Relaxed structures: R32 Ni3S2(01-12) on Im-3m Nb(110)

2 cells of Ni3S2(01-12) on 6 of Nb(110), with [2-1-10] along [1-1-1]; the film is strained by +0.8% and +0.3% in the plane and −0.4% along its normal. The learned potential PET-MAD placed the film on the substrate, for up to three pairs of terminations. DFT then relaxed up to 6 Å on each side of the interface, with the rest of the substrate held and the rest of the film rigid, and the same atoms of each slab alone.

The interface (30 Nb, 30 Ni and 20 S atoms), relaxed in r2SCAN+rVV10:
80
Lattice="-5.7058 0 0 0 -8.0692 0 0 0 38.4" pbc="T T F"
Nb -3.806 -5.383 7.34
Nb -0.953 -5.383 7.34
Nb -4.757 -2.694 7.34
Nb -1.904 -2.694 7.34
Nb -2.855 -0.004 7.34
Nb -0.003 -0.004 7.34
Nb -4.757 -6.726 9.566
Nb -1.904 -6.726 9.566
Nb -2.855 -4.036 9.566
Nb -0.002 -4.036 9.566
Nb -3.806 -1.346 9.566
Nb -0.953 -1.346 9.566
Nb -3.804 -5.38 11.913
Nb -0.951 -5.38 11.913
Nb -4.755 -2.69 11.913
Nb -1.902 -2.69 11.913
Nb -2.853 0 11.913
Nb 0 0 11.913
Nb -4.76 -6.725 14.151
Nb -1.908 -6.733 14.183
Nb -5.703 -4.018 14.207
Nb -2.855 -4.043 14.161
Nb -3.806 -1.362 14.205
Nb -0.951 -1.348 14.162
Nb -0.041 -7.996 16.422
Nb -3.789 -5.437 16.429
Nb -1.911 -2.73 16.468
Nb -0.919 -5.373 16.609
Nb -2.897 -0.024 16.62
Nb -4.749 -2.727 16.653
S -2.061 -6.614 18.406
S -5.243 -4.431 18.506
Ni -0.817 -1.254 18.462
S -4.509 -0.595 18.493
Ni -2.891 -4.58 18.648
Ni -4.561 -6.513 18.771
S -2.348 -2.557 18.892
Ni -4.454 -2.534 19.448
Ni -0.902 -7.453 20.057
Ni -0.876 -3.567 20.139
Ni -4.413 -0.425 20.738
Ni -4.391 -4.63 20.758
S -5.163 -6.542 21.44
S -2.296 -4.534 21.516
S -5.133 -2.494 21.541
S -2.273 -0.419 21.476
Ni -1.562 -6.499 22.219
Ni -1.559 -2.454 22.207
Ni -3.756 -7.509 22.895
Ni -3.741 -3.49 22.904
Ni -1.579 -4.493 23.643
Ni -1.579 -0.459 23.643
S -2.301 -6.499 24.318
S -2.301 -2.465 24.318
S -5.156 -4.452 24.353
S -5.156 -0.417 24.353
Ni -4.425 -6.453 25.032
Ni -4.425 -2.419 25.032
Ni -0.894 -7.479 25.759
Ni -0.894 -3.444 25.759
Ni -4.419 -4.459 26.479
Ni -4.419 -0.424 26.479
S -5.149 -6.468 27.148
S -5.149 -2.433 27.148
S -2.304 -4.361 27.205
S -2.304 -0.327 27.205
Ni -1.584 -6.357 27.877
Ni -1.584 -2.322 27.877
Ni -3.799 -7.488 28.634
Ni -3.799 -3.454 28.634
Ni -1.542 -4.276 29.427
Ni -1.542 -0.242 29.427
S -2.433 -6.232 29.885
S -2.433 -2.197 29.885
Ni -4.409 -5.663 30.107
Ni -4.409 -1.629 30.107
S -5.234 -7.799 30.392
S -5.234 -3.765 30.392
Ni -0.769 -6.263 31.061
Ni -0.769 -2.228 31.061

The strained slab of R32 Ni3S2(01-12) alone (30 Ni and 20 S atoms), relaxed in r2SCAN+rVV10:
50
Lattice="-5.7058 0 0 0 -8.0692 0 0 0 25.92" pbc="T T F"
Ni -1.588 -0.629 6.514
S -2.345 -6.705 6.912
S -2.288 -2.552 6.927
S -5.147 -4.554 7.015
S -5.192 -0.498 7.013
Ni -2.924 -4.585 7.153
Ni -4.396 -6.593 7.634
Ni -4.37 -2.523 7.61
Ni -0.895 -3.53 8.362
Ni -0.883 -7.494 8.454
Ni -4.428 -0.525 9.122
Ni -4.438 -4.559 9.162
S -5.157 -6.552 9.846
S -5.164 -2.526 9.809
S -2.288 -4.492 9.866
S -2.294 -0.447 9.875
Ni -1.562 -2.458 10.535
Ni -1.563 -6.488 10.568
Ni -3.751 -7.528 11.26
Ni -3.746 -3.476 11.26
Ni -1.569 -4.49 11.996
Ni -1.569 -0.456 11.996
S -2.291 -6.496 12.672
S -5.146 -4.449 12.707
S -2.291 -2.462 12.672
S -5.146 -0.414 12.707
Ni -4.415 -6.451 13.385
Ni -4.415 -2.416 13.385
Ni -0.884 -7.476 14.113
Ni -0.884 -3.442 14.113
Ni -4.409 -4.456 14.833
Ni -4.409 -0.422 14.833
S -5.139 -6.465 15.502
S -5.139 -2.431 15.502
S -2.294 -4.359 15.558
S -2.294 -0.324 15.558
Ni -1.574 -6.354 16.231
Ni -1.574 -2.32 16.231
Ni -3.789 -7.485 16.988
Ni -3.789 -3.451 16.988
Ni -1.532 -4.274 17.78
Ni -1.532 -0.239 17.78
S -2.422 -6.229 18.238
S -2.422 -2.194 18.238
Ni -4.399 -5.66 18.46
Ni -4.399 -1.626 18.46
S -5.224 -7.797 18.746
S -5.224 -3.762 18.746
Ni -0.759 -6.26 19.415
Ni -0.759 -2.226 19.415

The interface (30 Nb, 30 Ni and 20 S atoms), relaxed in r2SCAN+rVV10:
80
Lattice="-5.7058 0 0 0 -8.0692 0 0 0 38.4" pbc="T T F"
Nb -3.806 -5.383 6.887
Nb -0.953 -5.383 6.887
Nb -4.757 -2.694 6.887
Nb -1.904 -2.694 6.887
Nb -2.855 -0.004 6.887
Nb -0.003 -0.004 6.887
Nb -4.757 -6.726 9.112
Nb -1.904 -6.726 9.112
Nb -2.855 -4.036 9.112
Nb -0.002 -4.036 9.112
Nb -3.806 -1.346 9.112
Nb -0.953 -1.346 9.112
Nb -3.804 -5.38 11.459
Nb -0.951 -5.38 11.459
Nb -4.755 -2.69 11.459
Nb -1.902 -2.69 11.459
Nb -2.853 0 11.459
Nb 0 0 11.459
Nb -4.75 -6.738 13.727
Nb -1.887 -6.713 13.735
Nb -2.873 -4.013 13.743
Nb -0.035 -4.019 13.719
Nb -3.793 -1.331 13.723
Nb -0.959 -1.317 13.768
Nb -3.903 -5.37 15.999
Nb -1.007 -5.361 15.971
Nb -4.872 -2.581 15.967
Nb -2.66 -0.037 16.085
Nb -5.604 -8.056 16.156
Nb -1.948 -2.682 16.19
S -3.697 -3.688 17.847
S -4.03 -7.166 17.892
Ni -0.151 -3.953 17.997
Ni -3.762 -1.393 18.111
Ni -0.854 -1.339 18.121
Ni -2.472 -5.576 18.156
Ni -2.351 -7.704 19.385
Ni -2.18 -3.438 19.354
S -0.285 -7.751 20.135
S -0.181 -3.724 20.191
S -3.068 -1.62 20.237
S -2.96 -5.719 20.327
Ni -5.199 -1.655 20.695
Ni -5.117 -5.708 20.831
Ni -1.578 -4.679 21.609
Ni -1.619 -0.639 21.591
Ni -5.143 -7.713 22.274
Ni -5.115 -3.636 22.287
S -3.008 -7.739 23.029
S -0.135 -5.694 22.998
S -3.008 -3.704 23.029
S -0.158 -1.648 22.973
Ni -2.276 -5.737 23.707
Ni -2.276 -1.703 23.707
Ni -4.451 -4.712 24.435
Ni -4.451 -0.677 24.435
Ni -2.284 -7.737 25.163
Ni -2.284 -3.702 25.163
S -3.006 -5.731 25.839
S -3.006 -1.696 25.839
S -0.155 -7.778 25.874
S -0.155 -3.743 25.874
Ni -5.133 -5.781 26.556
Ni -5.133 -1.746 26.556
Ni -1.593 -4.751 27.29
Ni -1.593 -0.716 27.29
Ni -5.109 -7.787 28.002
Ni -5.109 -3.753 28.002
S -2.989 -7.804 28.716
S -0.166 -5.812 28.666
S -2.989 -3.77 28.716
S -0.166 -1.777 28.666
Ni -2.19 -5.783 29.434
Ni -2.19 -1.748 29.434
Ni -4.449 -4.988 29.97
Ni -4.449 -0.953 29.97
Ni -2.629 -7.717 30.85
Ni -2.629 -3.683 30.85
S -3.077 -5.705 31.505
S -3.077 -1.67 31.505

The strained slab of R32 Ni3S2(01-12) alone (30 Ni and 20 S atoms), relaxed in r2SCAN+rVV10:
50
Lattice="-5.7058 0 0 0 -8.0692 0 0 0 28" pbc="T T F"
S -3.149 -7.713 6.954
S -3.149 -3.678 6.954
Ni -2.62 -5.698 7.591
Ni -2.62 -1.663 7.591
Ni -4.498 -4.462 8.455
Ni -4.498 -0.427 8.455
Ni -2.26 -7.649 9.015
Ni -2.261 -3.615 9.015
S -3 -5.64 9.734
S -3 -1.605 9.734
S -0.194 -7.622 9.752
S -0.194 -3.588 9.752
Ni -5.135 -5.654 10.449
Ni -5.135 -1.619 10.449
Ni -1.618 -4.645 11.149
Ni -1.618 -0.611 11.149
Ni -5.156 -7.652 11.877
Ni -5.156 -3.618 11.877
S -3.035 -7.713 12.591
S -0.183 -5.651 12.575
S -3.035 -3.679 12.591
S -0.183 -1.616 12.575
Ni -2.303 -5.712 13.269
Ni -2.303 -1.677 13.269
Ni -4.478 -4.686 13.997
Ni -4.478 -0.652 13.997
Ni -2.31 -7.711 14.725
Ni -2.31 -3.676 14.725
S -0.182 -7.753 15.436
S -3.033 -5.705 15.401
S -0.182 -3.718 15.436
S -3.033 -1.671 15.401
Ni -5.16 -5.755 16.118
Ni -5.16 -1.721 16.118
Ni -1.62 -4.726 16.851
Ni -1.62 -0.691 16.851
Ni -5.135 -7.762 17.563
Ni -5.135 -3.727 17.563
S -0.192 -5.786 18.228
S -0.192 -1.752 18.228
S -3.015 -7.779 18.278
S -3.015 -3.744 18.278
Ni -2.217 -5.757 18.996
Ni -2.217 -1.723 18.996
Ni -4.476 -4.963 19.531
Ni -4.476 -0.928 19.531
Ni -2.656 -7.692 20.412
Ni -2.656 -3.657 20.412
S -3.104 -5.679 21.067
S -3.104 -1.645 21.067

The interface (30 Nb, 30 Ni and 20 S atoms), relaxed in r2SCAN+rVV10:
80
Lattice="-5.7058 0 0 0 -8.0692 0 0 0 38.4" pbc="T T F"
Nb -3.806 -5.383 7.295
Nb -0.953 -5.383 7.295
Nb -4.757 -2.694 7.295
Nb -1.904 -2.694 7.295
Nb -2.855 -0.004 7.295
Nb -0.003 -0.004 7.295
Nb -4.757 -6.726 9.521
Nb -1.904 -6.726 9.521
Nb -2.855 -4.036 9.521
Nb -0.002 -4.036 9.521
Nb -3.806 -1.346 9.521
Nb -0.953 -1.346 9.521
Nb -3.804 -5.38 11.868
Nb -0.951 -5.38 11.868
Nb -4.755 -2.69 11.868
Nb -1.902 -2.69 11.868
Nb -2.853 0 11.868
Nb 0 0 11.868
Nb -4.75 -6.705 14.128
Nb -1.91 -6.733 14.114
Nb -0.948 -1.384 14.133
Nb -2.9 -4.044 14.218
Nb -0.031 -4.05 14.177
Nb -3.784 -1.378 14.155
Nb -5.584 -7.992 16.238
Nb -1.075 -5.432 16.329
Nb -2.684 -0.067 16.47
Nb -1.92 -2.764 16.571
Nb -4.768 -2.661 16.554
Nb -3.906 -5.499 16.693
Ni -0.692 -1.054 18.144
Ni -0.203 -4.314 18.257
Ni -4.129 -7.843 18.58
Ni -3.668 -3.693 18.66
S -4.607 -5.779 19.242
S -4.676 -1.805 19.304
S -1.934 -7.871 19.385
S -1.786 -3.814 19.539
Ni -1.054 -5.9 20.031
Ni -1.051 -1.916 20.288
Ni -3.251 -4.95 20.821
Ni -3.279 -0.825 20.803
Ni -1.099 -7.901 21.554
Ni -1.091 -3.92 21.629
S -1.823 -5.934 22.248
S -4.689 -7.975 22.256
S -4.663 -3.96 22.263
S -1.847 -1.866 22.296
Ni -3.953 -1.943 22.941
Ni -3.944 -5.988 22.956
Ni -0.403 -4.964 23.683
Ni -0.403 -0.93 23.683
Ni -3.941 -7.989 24.411
Ni -3.941 -3.955 24.411
S -1.813 -8.031 25.122
S -4.663 -5.983 25.087
S -1.813 -3.996 25.122
S -4.663 -1.949 25.087
Ni -1.081 -6.029 25.8
Ni -1.081 -1.994 25.8
Ni -3.256 -5.03 26.538
Ni -3.256 -0.996 26.538
Ni -1.07 -8.03 27.24
Ni -1.07 -3.995 27.24
S -1.802 -6.029 27.91
S -1.802 -1.995 27.91
S -4.652 -4.085 27.98
S -4.652 -0.051 27.98
Ni -3.924 -6.136 28.681
Ni -3.924 -2.101 28.681
Ni -0.39 -5.04 29.349
Ni -0.39 -1.005 29.349
Ni -3.901 -4.157 30.199
Ni -3.901 -0.122 30.199
S -4.74 -6.166 30.726
S -4.74 -2.131 30.726
S -1.855 -4.443 30.975
S -1.855 -0.408 30.975
Ni -1.133 -6.503 31.123
Ni -1.133 -2.468 31.123

The strained slab of R32 Ni3S2(01-12) alone (30 Ni and 20 S atoms), relaxed in r2SCAN+rVV10:
50
Lattice="-5.7058 0 0 0 -8.0692 0 0 0 26.88" pbc="T T F"
S -5.649 -5.911 7.001
S -5.249 -1.895 7.418
Ni -0.402 -7.926 7.697
Ni -0.431 -3.936 7.67
Ni -3.994 -6.636 8.092
S -2.469 -3.813 8.326
S -2.426 -8.024 8.482
Ni -1.497 -5.961 8.609
Ni -1.226 -1.946 8.915
Ni -4.458 -3.085 9.127
Ni -4.391 -0.702 9.197
Ni -3.306 -5.015 9.842
Ni -1.11 -7.974 10.285
Ni -1.052 -3.976 10.296
S -1.803 -6.021 11.047
S -4.722 -8 11.137
S -4.692 -4.003 11.119
S -1.793 -1.959 11.076
Ni -3.942 -1.962 11.645
Ni -3.901 -6.093 11.841
Ni -0.4 -5.039 12.494
Ni -0.4 -1.004 12.494
Ni -3.938 -8.064 13.222
Ni -3.938 -4.029 13.222
S -4.66 -6.058 13.898
S -1.809 -4.07 13.933
S -4.66 -2.023 13.898
S -1.809 -0.036 13.933
Ni -1.078 -6.103 14.611
Ni -1.078 -2.069 14.611
Ni -3.253 -5.105 15.349
Ni -3.253 -1.07 15.349
Ni -1.066 -4.07 16.051
Ni -1.066 -0.035 16.051
S -1.798 -6.104 16.721
S -1.798 -2.069 16.721
S -4.648 -4.16 16.791
S -4.648 -0.125 16.791
Ni -3.921 -6.21 17.493
Ni -3.921 -2.175 17.493
Ni -0.387 -5.114 18.16
Ni -0.387 -1.08 18.16
Ni -3.898 -4.231 19.011
Ni -3.898 -0.197 19.011
S -4.737 -6.24 19.538
S -4.737 -2.206 19.538
S -1.851 -4.517 19.787
S -1.851 -0.482 19.787
Ni -1.129 -6.577 19.934
Ni -1.129 -2.543 19.934
